Relaxed point defects in TiN6Re10V (R3m)

Each is one defect in a periodic cell, named by the atoms that it adds and removes. Nearby atoms may have rearranged, and its site needn't be the most stable one. Unless it was free, the lattice is the bulk crystal's, which may come from another functional.

One N vacancy (N53Re90Ti9V9), relaxed in r2SCAN:
161
Lattice="4.2302 7.327 0 0 -14.6539 0 -1.4101 -0.8141 -29.3653" pbc="T T T"
Ti -1.41 -10.583 -29.355
Ti 0.001 -8.14 -29.355
Ti -1.409 -5.698 -29.358
Ti 1.411 -5.698 -29.358
Ti 0.001 -3.256 -29.358
Ti -1.409 -0.814 -29.354
Ti 1.412 -0.814 -29.354
Ti 0.001 1.63 -29.354
Ti 1.411 4.071 -29.355
N 0.002 -11.396 -28.022
N 1.412 -8.954 -28.022
N 0.001 -6.511 -28.021
N 2.821 -6.511 -28.021
N 1.411 -4.07 -28.021
N 0.002 -1.628 -28.021
N 2.822 -1.628 -28.022
N 1.412 0.815 -28.022
N 2.823 3.257 -28.021
Re 0.002 -13.025 -26.605
Re 1.412 -10.582 -26.605
Re 0.002 -8.14 -26.605
Re 2.822 -8.14 -26.605
Re 1.411 -5.698 -26.605
Re 0.001 -3.256 -26.605
Re 2.822 -3.256 -26.604
Re 1.412 -0.813 -26.605
Re 2.822 1.629 -26.606
Re 0.001 -11.396 -24.521
Re 1.412 -8.954 -24.521
Re 0.001 -6.512 -24.521
Re 2.822 -6.512 -24.522
Re 1.412 -4.07 -24.521
Re 0.001 -1.627 -24.522
Re 2.822 -1.627 -24.521
Re 1.412 0.815 -24.522
Re 2.821 3.257 -24.521
N 0.001 -13.025 -23.054
N 1.411 -10.583 -23.053
N 0.001 -8.14 -23.053
N 2.821 -8.14 -23.054
N 1.411 -5.698 -23.054
N 0.001 -3.256 -23.054
N 2.821 -3.256 -23.054
N 1.411 -0.813 -23.054
N 2.821 1.629 -23.054
Re 0 -11.397 -21.683
Re 1.411 -8.955 -21.683
Re 0.001 -6.512 -21.683
Re 2.821 -6.512 -21.683
Re 1.411 -4.07 -21.683
Re 0.001 -1.628 -21.683
Re 2.82 -1.628 -21.683
Re 1.411 0.814 -21.684
Re 2.821 3.257 -21.683
Re 0.001 -13.026 -19.516
Re 1.411 -10.584 -19.516
Re 0 -8.14 -19.516
Re 2.822 -8.14 -19.516
Re 1.411 -5.698 -19.515
Re 0.001 -3.256 -19.515
Re 2.82 -3.257 -19.515
Re 1.41 -0.814 -19.516
Re 2.82 1.628 -19.516
Re 0 -11.398 -17.37
Re 1.41 -8.955 -17.372
Re 0.001 -6.512 -17.37
Re 2.82 -6.512 -17.37
Re 1.41 -4.07 -17.367
Re 0.001 -1.628 -17.37
Re 2.82 -1.628 -17.37
Re 1.41 0.814 -17.368
Re 2.821 3.256 -17.37
N 0.001 -13.026 -15.982
N 1.41 -10.584 -15.986
N -0.001 -8.14 -15.986
N 2.821 -8.14 -15.986
N 1.41 -5.699 -15.978
N 0 -3.256 -15.978
N 2.821 -3.256 -15.978
N 1.41 -0.813 -15.982
N 2.82 1.628 -15.983
V 0.002 -11.399 -14.659
V 1.41 -8.955 -14.666
V -0.003 -6.514 -14.659
V 2.823 -6.514 -14.659
V 1.41 -4.07 -14.654
V 0 -1.625 -14.659
V 2.82 -1.625 -14.659
V 1.41 0.814 -14.656
V 2.818 3.255 -14.659
N 0.003 -13.028 -13.368
N 1.41 -10.585 -13.376
N -0.001 -8.141 -13.376
N 2.821 -8.141 -13.376
N 1.41 -5.7 -13.358
N -0.001 -3.256 -13.358
N 2.821 -3.256 -13.358
N 1.41 -0.811 -13.368
N 2.817 1.626 -13.368
Re 1.41 -8.955 -11.951
Re 0.001 -11.393 -11.942
Re 0.003 -6.516 -11.943
Re 2.817 -6.516 -11.942
Re 1.41 -4.071 -11.934
Re -0.005 -1.629 -11.942
Re 2.824 -1.629 -11.942
Re 1.41 0.814 -11.921
Re 2.818 3.26 -11.943
Re -0.007 -13.023 -9.877
Re 1.409 -10.537 -9.868
Re 0.04 -8.165 -9.868
Re 2.779 -8.165 -9.867
Re 1.409 -5.719 -9.884
Re -0.018 -3.247 -9.884
Re 2.836 -3.247 -9.883
Re 1.409 -0.822 -9.877
Re 2.826 1.631 -9.877
N 0.032 -11.366 -8.395
N 0.01 -6.557 -8.395
N 2.808 -6.557 -8.395
N 1.409 -4.071 -8.416
N -0.044 -1.616 -8.395
N 2.863 -1.616 -8.395
N 1.409 0.814 -8.41
N 2.787 3.288 -8.395
Re -0.005 -13.024 -7.06
Re 1.409 -10.548 -7.056
Re 0.03 -8.16 -7.056
Re 2.788 -8.16 -7.056
Re 1.409 -5.713 -7.063
Re -0.013 -3.25 -7.063
Re 2.831 -3.25 -7.063
Re 1.409 -0.819 -7.06
Re 2.823 1.63 -7.06
Re 0.005 -11.397 -4.891
Re 1.409 -8.956 -4.894
Re -0.003 -6.52 -4.891
Re 2.821 -6.52 -4.891
Re 1.409 -4.071 -4.907
Re -0.005 -1.624 -4.891
Re 2.823 -1.624 -4.891
Re 1.409 0.813 -4.918
Re 2.813 3.257 -4.891
Re 0 -13.027 -2.712
Re 1.409 -10.586 -2.714
Re -0.003 -8.14 -2.714
Re 2.822 -8.14 -2.715
Re 1.409 -5.698 -2.729
Re 0 -3.257 -2.729
Re 2.818 -3.258 -2.729
Re 1.409 -0.814 -2.712
Re 2.819 1.628 -2.712
N -0.003 -11.398 -1.405
N 1.409 -8.956 -1.399
N 0 -6.513 -1.405
N 2.817 -6.512 -1.405
N 1.408 -4.071 -1.414
N -0.001 -1.631 -1.405
N 2.818 -1.631 -1.405
N 1.409 0.813 -1.405
N 2.821 3.257 -1.405
